Relaxed point defects in TlAsO2 (Pbcm)

Each is one defect in a periodic cell, named by the atoms that it adds and removes. Nearby atoms may have rearranged, and its site needn't be the most stable one. Unless it was free, the lattice is the bulk crystal's, which may come from another functional.

O in place of one Tl atom (As16O33Tl15, charge -2, atomic moments summing to 0.8 μB), relaxed in r2SCAN+rVV10:
64
Lattice="0 0 10.6783 -7.291 -7.3798 5.3392 7.291 -7.3798 5.3392" pbc="T T T"
O -1.833 -4.153 4.036
Tl 0.878 -3.017 4.109
O 2.153 -5.393 5.243
O -5.224 -5.568 5.39
O 5.409 -7.003 6.489
As 4.473 -8.424 6.621
Tl 1.076 -8.118 6.573
O -1.383 -7.055 6.599
Tl -0.833 -4.675 6.62
As 3.02 -4.578 6.645
Tl -6.4 -8.064 6.708
As -2.696 -8.121 6.717
As -4.079 -4.958 6.687
O 2.056 -3.172 6.723
O 2.141 -5.551 7.923
O 5.409 -9.255 7.973
O -2.03 -9.094 8.118
O -5.171 -5.443 8.06
O -1.952 -4.184 9.024
O 1.943 -7.855 9.188
Tl 0.789 -3.066 9.221
As -2.979 -10.144 9.276
As 4.499 -10.121 9.35
As 2.917 -6.464 9.309
Tl 6.304 -6.478 9.268
O -1.799 -11.366 9.421
O -5.512 -7.8 9.361
As -4.441 -6.461 9.432
Tl 1.191 -10.232 9.811
Tl -0.465 -7.307 10.344
O 5.348 -9.144 10.641
O 1.96 -5.514 10.569
O -5.351 -5.551 10.736
O -1.965 -2.074 10.676
O -2.476 -9.242 10.788
O 2.817 -10.667 11.94
O 5.47 -6.82 11.894
As 4.445 -8.195 11.951
Tl -6.583 -7.999 12.02
As 2.653 -4.54 11.955
Tl -1.123 -4.416 12.035
O 1.448 -3.312 11.979
Tl -1.016 -11.23 12.113
O 0.252 -8.731 12.145
As -3.381 -8.309 12.093
O -2.385 -6.917 12.143
O 1.932 -5.574 13.287
O -2.517 -9.228 13.433
O 5.295 -9.018 13.377
O -5.318 -5.625 13.384
Tl 1.433 -9.75 13.714
Tl -0.689 -7.174 14.068
O -2.099 -11.524 14.649
As 4.44 -10.133 14.552
As 3.058 -6.249 14.569
As -4.473 -6.568 14.703
O -5.573 -7.883 14.758
O 2.418 -7.811 14.783
Tl 6.349 -6.451 14.756
As -3.142 -10.191 14.859
O -2.122 -9.296 16.093
As 2.713 -11.942 17.41
Tl -0.895 -11.548 17.353
O 1.56 -10.693 17.492

O in place of one Tl atom (As16O33Tl15, charge -4, atomic moments summing to 0.4 μB), loosely relaxed in r2SCAN+rVV10:
64
Lattice="0 0 10.6783 -7.291 -7.3798 5.3392 7.291 -7.3798 5.3392" pbc="T T T"
O -1.852 -4.116 4.016
Tl 0.831 -3.1 4.02
O 2.172 -5.486 5.295
O -5.243 -5.569 5.401
As 4.538 -8.352 6.608
O -1.349 -7.066 6.606
O 5.462 -6.907 6.576
Tl -0.873 -4.678 6.579
Tl -6.363 -8.068 6.714
As -2.7 -8.089 6.66
Tl 1.09 -8.123 6.656
As -4.103 -4.978 6.716
As 2.968 -4.556 6.659
O 1.889 -3.231 6.678
Tl 0.63 -0.663 6.666
O 5.434 -9.156 7.999
O -5.202 -5.598 8.041
O 2.157 -5.531 7.979
O -2.11 -9.117 8.056
O -1.863 -4.059 9.021
As -3.091 -10.134 9.208
O -1.952 -11.399 9.328
As 4.481 -10.079 9.318
O 2.207 -7.849 9.261
As 3.066 -6.389 9.329
Tl 0.749 -3.134 9.322
O -5.457 -7.878 9.441
As -4.408 -6.511 9.443
Tl 1.234 -10.057 10.026
Tl -0.438 -7.292 10.36
O 2.098 -5.514 10.631
O -2.58 -9.256 10.726
O 5.32 -9.148 10.656
O -5.323 -5.581 10.726
As 4.381 -8.177 11.934
O 5.375 -6.771 11.859
Tl -1.041 -11.126 12.011
O 0.218 -8.874 12.038
O -2.615 -6.916 12.036
As 2.791 -4.494 11.979
O 1.541 -3.305 11.993
O 2.764 -10.709 12.085
As -3.507 -8.362 12.05
Tl -1.142 -4.561 12.07
O 2.109 -5.503 13.338
O -2.563 -9.242 13.364
O 5.26 -8.945 13.353
O -5.37 -5.654 13.386
Tl -0.407 -7.269 13.743
Tl 1.152 -10.046 14.081
Tl -0.925 -13.775 14.55
O -2.043 -11.48 14.64
As 4.459 -10.054 14.589
As 3.099 -6.349 14.636
O 2.293 -7.834 14.718
As -4.48 -6.553 14.707
As -3.129 -10.178 14.826
O -5.557 -7.895 14.786
O 5.448 -9.218 15.949
O -2.124 -9.266 16.05
As 2.726 -11.979 17.428
Tl -0.867 -11.507 17.361
O 1.604 -10.702 17.435
Tl -0.923 -13.788 20.121

O in place of one As atom (As15O33Tl16, charge -1), loosely relaxed in r2SCAN+rVV10:
64
Lattice="0 0 10.6783 -7.291 -7.3798 5.3392 7.291 -7.3798 5.3392" pbc="T T T"
Tl 0.937 -2.762 3.93
O -1.934 -4.159 4.003
O 1.922 -5.356 5.149
O -5.102 -5.592 5.53
O -4.263 -4.404 6.163
O -1.811 -7.061 6.409
Tl 0.909 -8.125 6.543
As -2.901 -8.362 6.611
Tl -6.287 -7.856 6.641
As 2.713 -4.526 6.591
Tl -1.103 -4.335 6.636
O 1.583 -3.24 6.698
As 4.441 -8.211 6.763
O 5.536 -6.89 6.786
O 1.916 -5.629 7.84
O 5.24 -9.206 8.073
O -2.112 -9.109 8.088
O -1.81 -11.52 9.185
Tl -1.055 -6.684 9.248
Tl 0.981 -10.312 9.316
As 2.764 -6.422 9.267
As -4.623 -6.334 9.253
As -2.898 -10.202 9.353
As 4.338 -10.169 9.375
Tl 6.288 -6.706 9.412
Tl 0.961 -2.892 9.388
O 1.667 -7.718 9.477
O -1.618 -4.065 9.489
O -4.996 -7.978 9.653
O 2.02 -5.278 10.497
O -2.048 -9.378 10.769
O 5.144 -9.32 10.786
O -5.229 -5.583 10.881
O 2.17 -10.73 11.759
O -1.778 -6.944 11.841
Tl -0.729 -11.884 11.892
As -2.835 -8.285 12.017
Tl 0.902 -8.13 12.04
Tl -6.238 -7.976 11.998
As 2.904 -4.603 11.966
As -4.389 -4.49 12.045
As 4.268 -8.369 12.093
O 5.231 -6.961 12.136
Tl -0.897 -4.359 12.079
O 1.905 -3.234 12.17
O 2.061 -5.763 13.141
O 5.163 -9.27 13.425
O -1.955 -9.031 13.47
O -5.151 -5.286 13.516
O 1.258 -13.2 13.703
O -1.639 -11.532 14.412
Tl 1.075 -10.646 14.453
As -2.767 -10.25 14.58
Tl 6.264 -6.742 14.568
O -5.403 -7.669 14.73
Tl -0.909 -6.634 14.665
As -4.295 -6.359 14.736
As 2.861 -6.438 14.654
As 4.468 -10.229 14.813
O 1.903 -7.844 14.777
O -2.073 -9.56 16.128
O 5.244 -9.141 16.079
Tl -0.893 -11.766 17.347
O 1.813 -10.547 17.325

O in place of one As atom (As15O33Tl16, charge -3), loosely relaxed in r2SCAN+rVV10:
64
Lattice="0 0 10.6783 -7.291 -7.3798 5.3392 7.291 -7.3798 5.3392" pbc="T T T"
O -1.766 -4.099 4.042
Tl 0.908 -2.747 4.047
O 1.939 -5.332 5.222
O -3.692 -3.941 5.803
Tl -6.414 -7.908 6.621
O -1.783 -7.052 6.604
O 5.648 -6.804 6.571
As -2.895 -8.348 6.694
As 4.568 -8.176 6.686
As 2.759 -4.529 6.662
Tl -1.16 -4.415 6.713
Tl 0.856 -8.102 6.798
O 1.67 -3.218 6.806
O 5.402 -9.156 7.854
O 1.962 -5.618 7.924
O -2.067 -9.236 8.07
O -5.914 -6.004 8.172
As -4.538 -6.396 9.162
O -1.665 -11.54 9.341
As 2.798 -6.433 9.342
O -1.835 -4.049 9.344
Tl 1.031 -10.6 9.418
As -2.782 -10.242 9.435
Tl 6.266 -6.895 9.439
Tl 0.966 -2.85 9.394
Tl -1.168 -6.598 9.508
As 4.203 -10.392 9.597
O 1.659 -7.689 9.556
O -4.895 -7.994 9.732
O 1.277 -13.313 10.39
O 4.996 -9.095 10.616
O -5.208 -5.447 10.644
O 2.099 -5.26 10.575
O -1.939 -9.26 10.724
O 2.651 -10.372 11.756
Tl 0.923 -8.254 11.981
As 4.184 -8.255 12.009
Tl -6.226 -7.934 12.047
O -2.081 -6.936 12.023
O 5.196 -6.855 11.95
As -4.398 -4.506 11.968
Tl -0.39 -11.936 12.077
As -2.928 -8.425 12.056
As 2.891 -4.63 12.108
Tl -0.988 -4.039 12.18
O 1.877 -3.28 12.308
O 1.993 -5.809 13.221
O 5.139 -9.227 13.25
O -5.222 -5.441 13.28
O -1.957 -9.218 13.43
O -4.932 -7.974 14.316
Tl 1.11 -10.515 14.649
Tl -1.087 -6.662 14.643
Tl 6.269 -6.713 14.571
O -1.651 -11.588 14.68
As -2.78 -10.295 14.653
As 4.382 -10.099 14.655
As 2.743 -6.523 14.737
As -4.578 -6.35 14.829
O 1.637 -7.811 14.902
O 5.255 -9.075 15.885
O -2.078 -9.424 16.11
O 1.785 -10.557 17.249
Tl -0.915 -11.818 17.33

Tl in place of one O atom (As16O31Tl17, charge +1), relaxed in r2SCAN+rVV10:
64
Lattice="0 0 10.6783 -7.291 -7.3798 5.3392 7.291 -7.3798 5.3392" pbc="T T T"
O -1.99 -4.135 3.912
Tl 1.009 -3.055 3.964
O -5.258 -5.445 5.134
O 2.102 -5.636 5.423
As -4.118 -4.896 6.482
As 4.497 -8.242 6.614
Tl -6.298 -8.073 6.612
O 5.585 -6.919 6.598
Tl 1.067 -7.962 6.703
Tl -0.834 -4.355 6.689
O 1.807 -3.325 6.735
As -2.694 -8.281 6.768
O -1.447 -7.094 6.809
As 2.892 -4.645 6.754
O -5.167 -5.519 7.863
O 5.294 -9.161 7.987
O -1.965 -9.315 8.09
O 2.058 -5.606 8.082
Tl 0.831 -10.561 8.91
O -5.477 -7.852 9.217
As -4.378 -6.538 9.194
O -1.842 -4.162 9.248
As 4.393 -10.076 9.312
Tl 6.402 -6.754 9.308
As -2.841 -10.215 9.425
Tl -0.969 -6.739 9.403
As 2.931 -6.526 9.424
Tl 0.988 -3.066 9.397
O -1.775 -11.556 9.467
O 1.865 -7.856 9.519
O -5.184 -5.554 10.51
O 5.347 -9.207 10.639
O -2.061 -9.228 10.757
O 2.177 -5.507 10.765
Tl 1.738 -9.787 11.775
As -4.356 -4.659 11.862
Tl -0.956 -11.815 12.012
As -3.075 -8.383 12.043
As 4.446 -8.372 11.993
Tl -6.328 -8.141 11.958
O 5.246 -6.875 11.987
O -2.378 -6.834 11.996
As 3.002 -4.482 12.04
Tl -1.051 -4.278 12.03
O 1.886 -3.186 12.043
Tl 0.477 -7.143 12.257
O -5.213 -5.613 13.169
O 5.379 -9.189 13.327
O -2.091 -9.098 13.431
O 2.258 -5.364 13.461
O 1.829 -7.774 14.54
As 4.472 -10.146 14.626
O -5.495 -7.863 14.566
Tl 6.39 -6.721 14.612
As -4.432 -6.523 14.558
O -1.727 -11.473 14.659
As -2.826 -10.155 14.732
As 2.958 -6.503 14.725
Tl 0.95 -10.36 14.854
Tl -1.189 -6.611 14.851
O 5.325 -9.258 15.996
O -1.952 -9.274 16.09
Tl -1.059 -11.868 17.248
O 1.824 -10.701 17.215

Tl in place of one O atom (As16O31Tl17, charge +3), loosely relaxed in r2SCAN+rVV10:
64
Lattice="0 0 10.6783 -7.291 -7.3798 5.3392 7.291 -7.3798 5.3392" pbc="T T T"
O -1.818 -4.178 3.896
Tl 1.012 -3.083 3.942
O -4.843 -5.559 5.328
O -1.784 -1.887 5.311
O 2.179 -5.486 5.418
As 4.412 -8.317 6.629
Tl -6.527 -8.002 6.624
Tl 0.961 -7.942 6.627
O 5.377 -6.906 6.61
O -2.665 -6.768 6.642
As -3.341 -8.503 6.679
As -3.691 -5.271 6.679
Tl -0.535 -4.266 6.737
As 2.978 -4.66 6.839
O 1.898 -3.329 6.934
O -4.9 -5.684 7.927
O 5.318 -9.183 7.985
O -1.789 -1.842 7.994
O -2.336 -9.054 8.052
O 2.125 -5.755 8.055
Tl 0.449 -10.464 8.743
O -1.948 -11.422 9.313
As 4.542 -10.141 9.333
O -5.597 -7.861 9.278
Tl -0.972 -6.738 9.327
Tl 6.385 -6.739 9.272
O -1.719 -4.178 9.258
As -2.735 -2.804 9.263
As -3.008 -10.095 9.465
As -4.424 -6.63 9.455
As 2.894 -6.588 9.493
Tl 1.074 -2.963 9.49
O 1.846 -7.945 9.575
O -5.346 -5.551 10.614
O -2.043 -9.186 10.733
O 2.026 -5.541 10.753
Tl 2.072 -9.963 11.231
Tl -1.018 -11.807 11.965
As 4.636 -8.357 11.986
Tl -6.32 -8.187 11.989
As -2.85 -8.158 12.025
O 5.57 -6.932 11.98
O -1.751 -6.833 11.968
Tl -0.94 -4.277 11.976
As 2.969 -4.679 12.074
O 2.057 -3.238 12.159
Tl 0.688 -7.509 12.279
O -2.033 -9.022 13.417
O 2.114 -5.576 13.432
As -4.392 -6.466 14.458
Tl 1.08 -10.387 14.599
As -2.851 -10.104 14.635
O -5.528 -7.731 14.607
Tl 6.369 -6.645 14.607
O -1.66 -11.336 14.655
As 2.937 -6.519 14.788
O 1.786 -7.795 14.863
Tl -1.105 -6.636 14.855
O 5.307 -9.268 16.003
O -2.223 -9.131 16.103
Tl -1.108 -11.861 17.104
O 1.694 -10.573 17.093
As 2.782 -11.905 17.229
O 1.965 -12.714 18.677

Tl in place of one O atom (As16O31Tl17, charge -1), loosely relaxed in r2SCAN+rVV10:
64
Lattice="0 0 10.6783 -7.291 -7.3798 5.3392 7.291 -7.3798 5.3392" pbc="T T T"
Tl 0.932 -3.042 3.93
O -1.746 -4.164 4.045
O 2.009 -5.523 5.322
Tl 0.759 -0.785 6.482
As -2.772 -8.211 6.598
Tl -6.164 -8.078 6.645
O -1.627 -6.935 6.632
Tl 1.076 -7.912 6.675
O 5.641 -6.972 6.747
As 2.828 -4.571 6.663
Tl -1.015 -4.379 6.723
O 1.676 -3.31 6.728
As 4.585 -8.335 6.776
O -1.982 -9.3 7.853
O -5.035 -5.482 7.927
O 2.135 -5.654 7.978
O 5.353 -9.124 8.255
Tl 0.698 -9.96 9.132
O -5.447 -7.753 9.147
O -1.862 -11.531 9.28
As -2.858 -10.136 9.253
Tl 6.432 -6.607 9.263
As -4.323 -6.459 9.278
As 4.442 -10.223 9.432
Tl -0.945 -6.727 9.426
As 3.127 -6.417 9.356
O -1.939 -4.214 9.439
Tl 0.854 -3.167 9.36
O 2.258 -7.872 9.507
Tl 1.769 -12.579 10.404
O -2.006 -9.169 10.529
O -5.144 -5.474 10.592
O 2.234 -5.454 10.646
O 5.202 -9.404 10.898
O -1.857 -1.989 10.916
O -2.007 -6.889 11.882
Tl -1.012 -11.64 11.967
As -2.981 -8.297 11.96
Tl 0.961 -8 12.003
O 5.23 -6.952 11.997
As -4.339 -4.622 12.014
As 2.983 -4.524 12.02
Tl -0.961 -4.355 11.975
O 1.911 -3.186 12.001
As 4.319 -8.384 12.144
As 2.967 -11.287 12.528
O 1.43 -10.397 12.547
O -2.008 -9.325 13.176
O -5.026 -5.799 13.229
O 2.102 -5.475 13.333
O 5.211 -9.113 13.586
O -5.817 -8.165 14.227
As -4.347 -7.201 14.278
As -2.889 -10.101 14.597
Tl -0.991 -6.702 14.56
O -1.933 -11.504 14.708
O 1.724 -7.767 14.651
Tl 6.296 -6.846 14.749
As 2.851 -6.474 14.672
As 4.316 -10.222 14.796
Tl 0.738 -10.302 14.961
O -2.008 -9.098 15.863
Tl -0.965 -11.934 17.435
O 1.786 -10.768 17.596

Tl in place of one O atom (As16O31Tl17, charge +2, atomic moments summing to 0.5 μB), loosely relaxed in r2SCAN+rVV10:
64
Lattice="0 0 10.6783 -7.291 -7.3798 5.3392 7.291 -7.3798 5.3392" pbc="T T T"
O -1.928 -4.206 3.949
Tl 0.99 -2.993 3.878
O -1.87 -1.899 5.341
O -4.731 -5.631 5.381
O 2.184 -5.457 5.372
As 4.412 -8.373 6.633
Tl -6.511 -7.902 6.58
Tl 0.933 -7.907 6.565
O 5.374 -6.963 6.598
As -3.344 -8.51 6.685
O -2.566 -6.85 6.699
As -3.519 -5.268 6.686
Tl -0.506 -4.188 6.653
As 2.999 -4.673 6.81
O 1.985 -3.296 6.917
O 5.291 -9.213 8.019
O 2.104 -5.756 8.01
O -4.723 -5.596 7.979
O -2.403 -9.117 8.085
Tl 0.324 -10.124 8.796
O -5.576 -7.803 9.222
O -1.677 -4.194 9.218
Tl -0.982 -6.695 9.307
Tl 6.343 -6.708 9.271
As -2.73 -2.841 9.275
O -2.066 -11.474 9.379
As 4.454 -10.147 9.368
As -3.1 -10.122 9.493
As -4.366 -6.621 9.478
As 2.863 -6.568 9.468
Tl 1.071 -2.951 9.467
O 1.824 -7.916 9.582
O -5.292 -5.571 10.654
O 1.989 -5.493 10.707
O -2.118 -9.243 10.769
Tl 2.009 -10.354 11.355
Tl -1.057 -11.805 11.903
O -1.735 -6.862 11.939
As 4.599 -8.315 12.018
As -2.872 -8.153 12.042
Tl -6.337 -8.144 11.968
O 5.663 -6.971 11.985
Tl -0.961 -4.296 12.027
As 2.939 -4.682 12.053
Tl 0.725 -7.663 12.159
O 2.046 -3.225 12.158
O 5.462 -9.209 13.365
O -2.057 -8.995 13.448
O 2.069 -5.583 13.395
As -4.367 -6.458 14.443
Tl 1.113 -10.415 14.591
O -5.542 -7.694 14.576
Tl 6.364 -6.603 14.578
O -1.602 -11.319 14.656
As -2.833 -10.132 14.654
As 2.93 -6.506 14.739
O 1.809 -7.804 14.841
Tl -1.063 -6.648 14.79
O 5.331 -9.346 16.037
O -2.221 -9.175 16.13
O 1.692 -10.563 17.058
Tl -1.027 -11.809 17.173
As 2.793 -11.865 17.264
O 1.992 -12.65 18.728

Tl in place of one O atom (As16O31Tl17, charge +4, atomic moments summing to 0.9 μB), loosely relaxed in r2SCAN+rVV10:
64
Lattice="0 0 10.6783 -7.291 -7.3798 5.3392 7.291 -7.3798 5.3392" pbc="T T T"
O -1.774 -4.211 3.863
Tl 1.037 -3.086 3.895
As -2.635 -2.766 3.997
O -1.661 -1.955 5.329
O -4.84 -5.458 5.363
O 2.118 -5.495 5.362
As 4.443 -8.307 6.638
Tl -6.531 -7.974 6.628
O 5.399 -6.894 6.63
O -2.694 -6.756 6.643
As -3.389 -8.501 6.693
Tl 0.922 -8.015 6.669
As -3.705 -5.248 6.74
As 2.953 -4.65 6.754
Tl -0.5 -4.285 6.792
O 1.931 -3.269 6.798
O 5.377 -9.16 8.007
O -4.925 -5.718 7.965
O 2.073 -5.647 8.026
O -1.77 -1.879 8.006
O -2.372 -9.047 8.069
Tl 0.271 -10.591 8.776
O -2.053 -11.418 9.323
Tl -0.957 -6.743 9.315
Tl 6.458 -6.715 9.255
O -1.7 -4.181 9.325
As -2.719 -2.812 9.307
O -5.542 -7.859 9.411
O 1.848 -7.941 9.371
As 2.869 -6.557 9.401
As -3.08 -10.058 9.462
As -4.397 -6.591 9.516
Tl 1.11 -2.936 9.477
O -2.107 -9.182 10.747
O 1.972 -5.627 10.722
O -5.329 -5.508 10.664
Tl 2.147 -9.799 10.933
Tl -0.859 -4.305 11.937
Tl -1.041 -11.766 11.982
As 4.717 -8.413 11.97
Tl -6.286 -8.138 12.011
O 5.636 -6.985 11.957
O -1.665 -6.856 11.99
As 2.988 -4.794 12.017
As -2.829 -8.131 12.064
O 2.224 -3.271 12.092
Tl 0.643 -7.626 12.362
O -2.018 -9.021 13.431
O 2.066 -5.637 13.37
As -4.417 -6.425 14.522
Tl 1.087 -10.442 14.587
As -2.877 -10.091 14.642
Tl 6.344 -6.656 14.625
O -1.7 -11.34 14.667
O -5.575 -7.667 14.713
O 1.719 -7.824 14.789
As 2.879 -6.55 14.75
Tl -1.097 -6.646 14.943
O 5.347 -9.231 16.006
O -2.268 -9.142 16.124
Tl -1.148 -11.87 17.061
O 1.605 -10.56 17.168
As 2.749 -11.848 17.3
O 1.944 -12.674 18.739

Tl in place of one O atom (As16O31Tl17, charge -2, atomic moments summing to 0.5 μB), loosely relaxed in r2SCAN+rVV10:
64
Lattice="0 0 10.6783 -7.291 -7.3798 5.3392 7.291 -7.3798 5.3392" pbc="T T T"
Tl 0.987 -2.954 3.845
O -1.672 -4.15 3.967
As -2.821 -2.869 4.026
O 2.016 -5.502 5.312
As -2.85 -8.177 6.636
Tl 0.952 -7.904 6.633
Tl 0.714 -0.864 6.556
As 4.569 -8.347 6.723
Tl -6.245 -7.923 6.705
O -1.653 -6.949 6.738
O 5.587 -6.95 6.688
As 2.823 -4.635 6.711
Tl -0.961 -4.372 6.762
O 1.709 -3.344 6.811
O -2.071 -9.405 7.763
O -4.825 -5.697 7.832
O 2.078 -5.766 7.973
O 5.348 -9.106 8.21
Tl 0.762 -9.866 9.132
O -1.967 -11.548 9.32
As -2.893 -10.098 9.28
Tl 6.367 -6.593 9.324
O -5.535 -7.642 9.423
As -4.294 -6.454 9.386
As 3.149 -6.395 9.372
O -1.893 -4.222 9.395
Tl 0.901 -3.091 9.422
Tl -0.895 -6.802 9.494
O 2.444 -7.922 9.624
Tl 1.661 -12.519 10.314
O -1.986 -9.117 10.472
O 2.21 -5.44 10.629
O 5.208 -9.443 10.84
O -1.849 -1.968 10.868
Tl -1.01 -11.639 11.92
O 4.974 -6.978 11.875
Tl -0.933 -4.32 11.927
As -2.993 -8.239 12.029
O -1.898 -6.909 11.993
As -4.359 -4.607 11.999
As 3.013 -4.54 12.004
O 1.987 -3.166 11.994
As 4.231 -8.497 12.07
Tl 0.976 -8.138 12.099
As 2.949 -11.4 12.521
O 1.401 -10.564 12.772
O -5.104 -6.082 12.775
O -2.06 -9.391 13.161
O 2.116 -5.454 13.326
O 5.206 -9.146 13.504
As -4.271 -7.053 14.154
O -5.666 -8.102 14.397
As -2.909 -10.133 14.609
O 1.824 -7.755 14.605
Tl -0.967 -6.655 14.565
As 4.316 -10.266 14.711
Tl 6.313 -6.897 14.739
As 2.904 -6.428 14.663
O -1.816 -11.424 14.837
Tl 0.659 -10.246 15.096
O 2.254 -12.471 15.71
O -2.173 -8.928 15.792
Tl -0.976 -11.996 17.583
O 1.765 -10.783 17.675

Tl in place of one As atom (As15O32Tl17, charge -2), relaxed in r2SCAN+rVV10:
64
Lattice="0 0 10.6783 -7.291 -7.3798 5.3392 7.291 -7.3798 5.3392" pbc="T T T"
O -1.733 -4.104 3.897
Tl 1.021 -2.934 3.854
O 2.067 -5.431 5.256
Tl -6.325 -7.863 6.547
O -1.704 -6.972 6.615
O 5.498 -7.005 6.552
As 4.418 -8.323 6.665
As -2.881 -8.221 6.674
Tl 1.024 -8.212 6.676
As 2.86 -4.591 6.678
Tl -0.9 -4.373 6.676
O 1.762 -3.285 6.769
O 2.047 -5.677 7.924
O -5.618 -5.854 8.032
O -2.113 -9.122 8.076
O 5.211 -9.113 8.105
O -1.845 -11.518 9.208
As -2.914 -10.191 9.339
Tl 6.383 -6.719 9.322
As -4.549 -6.459 9.286
As 2.934 -6.495 9.311
O -1.722 -4.166 9.286
As -2.823 -2.856 9.344
As 4.454 -10.183 9.396
Tl -1.058 -6.768 9.351
Tl 0.9 -10.393 9.473
O 1.886 -7.834 9.456
Tl 1.009 -3.014 9.469
O -5.384 -7.896 9.775
O 1.682 -12.925 10.356
O 2.197 -5.398 10.586
O -2.101 -9.323 10.729
O 5.325 -9.277 10.747
O -2.186 -6.925 11.928
Tl -0.852 -11.714 12.047
Tl 2.996 -11.701 12.009
As -3.046 -8.391 12.032
As 4.404 -8.334 12.043
Tl 0.815 -7.926 12.004
O 5.303 -6.889 11.974
As -4.305 -4.649 11.989
As 3.081 -4.567 11.972
Tl -0.954 -4.502 12.011
O 2.1 -3.168 12.039
Tl -6.41 -8.158 12.106
O 1.183 -10.274 12.162
O -5.181 -5.849 13.06
O 2.214 -5.513 13.285
O -2.075 -9.163 13.413
O 5.293 -9.139 13.453
Tl 0.941 -10.292 14.593
O -1.719 -11.501 14.666
As -2.857 -10.216 14.696
O -5.234 -7.996 14.67
O 1.848 -7.769 14.685
Tl -1.043 -6.717 14.688
Tl 6.331 -6.598 14.675
As 2.934 -6.451 14.677
As -4.491 -6.435 14.671
O 2.083 -12.63 15.871
O 5.247 -9.442 16.144
O -2.091 -9.296 16.088
Tl -0.778 -11.73 17.298
O 2.068 -10.622 17.643

Tl in place of one As atom (As15O32Tl17, charge -1, atomic moments summing to 0.8 μB), loosely relaxed in r2SCAN+rVV10:
64
Lattice="0 0 10.6783 -7.291 -7.3798 5.3392 7.291 -7.3798 5.3392" pbc="T T T"
O -1.618 -4.084 3.9
Tl 1.1 -2.987 3.949
As -2.769 -2.821 4.026
O 2.098 -5.454 5.273
O 5.434 -7.042 6.446
As 4.413 -8.393 6.633
Tl -6.369 -7.98 6.638
O -1.763 -6.904 6.613
Tl -4.193 -4.388 6.635
As -2.882 -8.203 6.69
Tl 0.953 -8.148 6.717
As 2.973 -4.678 6.684
Tl -0.795 -4.385 6.656
O 1.992 -3.289 6.808
Tl 0.851 -0.877 6.753
O 2.098 -5.723 7.931
O -5.615 -5.741 8.021
O 5.26 -9.105 8.089
O -2.084 -9.028 8.126
O -1.69 -4.183 9.202
O -1.426 -11.337 9.253
As 2.94 -6.536 9.343
As -4.617 -6.4 9.311
As -2.798 -2.887 9.31
As -2.722 -10.208 9.365
Tl 6.353 -6.759 9.378
Tl -1.111 -6.709 9.375
Tl 1.042 -3.079 9.409
O 1.865 -7.859 9.492
Tl 1.009 -10.43 9.558
O -5.527 -7.807 9.747
O 1.708 -12.77 10.273
O 2.189 -5.429 10.601
O 5.326 -9.276 10.735
O -2.083 -9.29 10.791
O -2.027 -2.144 10.8
O 1.231 -10.246 11.896
O 5.269 -6.895 11.947
O -2.288 -6.831 11.868
As 4.386 -8.351 12.035
As -3.093 -8.325 12.024
Tl 0.742 -7.858 11.963
As 3.007 -4.564 12.007
Tl -0.912 -4.464 12.018
Tl -0.779 -11.925 12.062
As -4.459 -4.628 12.071
O 1.952 -3.217 12.052
O -5.246 -5.967 13.018
O 2.143 -5.553 13.289
O 5.296 -9.127 13.447
O -2.137 -8.995 13.465
Tl 0.988 -10.331 14.446
O -1.625 -11.381 14.59
Tl 6.369 -6.647 14.618
As -2.817 -10.155 14.708
O 1.803 -7.791 14.718
Tl -1.047 -6.713 14.685
As -4.574 -6.479 14.666
As 2.907 -6.487 14.667
O -5.472 -7.951 14.796
O 2.012 -12.54 15.889
O -2.05 -9.275 16.132
Tl -0.798 -11.779 17.253
O 1.718 -10.722 17.806

As in place of one O atom (As17O31Tl16, charge +1), loosely relaxed in r2SCAN+rVV10:
64
Lattice="0 0 10.6783 -7.291 -7.3798 5.3392 7.291 -7.3798 5.3392" pbc="T T T"
O -1.813 -4.166 3.849
Tl 1.003 -3.047 3.887
O -5.162 -5.451 5.13
O 2.036 -5.488 5.351
As -4.089 -4.976 6.518
O -1.56 -7.141 6.6
As -2.77 -8.364 6.67
As 4.578 -8.206 6.72
Tl -6.305 -8.117 6.668
Tl 1.073 -7.923 6.731
O 5.659 -6.868 6.692
As 2.852 -4.539 6.686
Tl -0.784 -4.423 6.72
O 1.728 -3.237 6.727
O -5.144 -5.798 7.759
O 2.069 -5.536 8.004
O -2.011 -9.289 8.059
O 5.378 -9.08 8.122
As 4.445 -10.196 9.243
Tl 0.961 -10.233 9.284
Tl -1.029 -6.737 9.334
As -4.399 -6.536 9.289
O -1.876 -4.141 9.336
O -1.818 -11.553 9.397
As -2.865 -10.199 9.41
Tl 6.289 -6.65 9.425
As 2.927 -6.433 9.39
O -5.544 -7.791 9.463
O 1.821 -7.736 9.462
Tl 0.996 -3.059 9.461
O -5.158 -5.323 10.428
O 2.129 -5.346 10.648
O -2.03 -9.256 10.747
O 5.209 -9.403 10.777
O 3.896 -7.233 11.922
O -2.131 -6.837 11.908
As -4.403 -4.593 11.932
Tl -0.868 -11.729 11.986
As -2.976 -8.314 12.023
Tl -6.421 -8.174 11.976
Tl 0.807 -7.462 12.012
As 3.054 -4.553 12.026
Tl -0.956 -4.478 12.008
O 2.154 -3.097 12.045
As 4.096 -8.881 12.058
As 2.161 -10.176 12.198
O -5.209 -5.763 13.106
O -2.055 -9.057 13.432
O 5.157 -9.142 13.447
O 2.119 -5.367 13.383
O -1.836 -11.545 14.435
As -4.438 -6.596 14.533
As -2.877 -10.201 14.628
O 1.829 -7.729 14.616
O -5.592 -7.849 14.661
Tl 6.329 -6.757 14.679
Tl -0.98 -6.731 14.722
As 2.912 -6.413 14.68
As 4.413 -10.161 14.872
Tl 0.796 -10.184 14.956
O -2.032 -9.491 16.097
O 5.419 -9.216 16.111
O 1.762 -10.692 17.425
Tl -0.9 -11.761 17.486
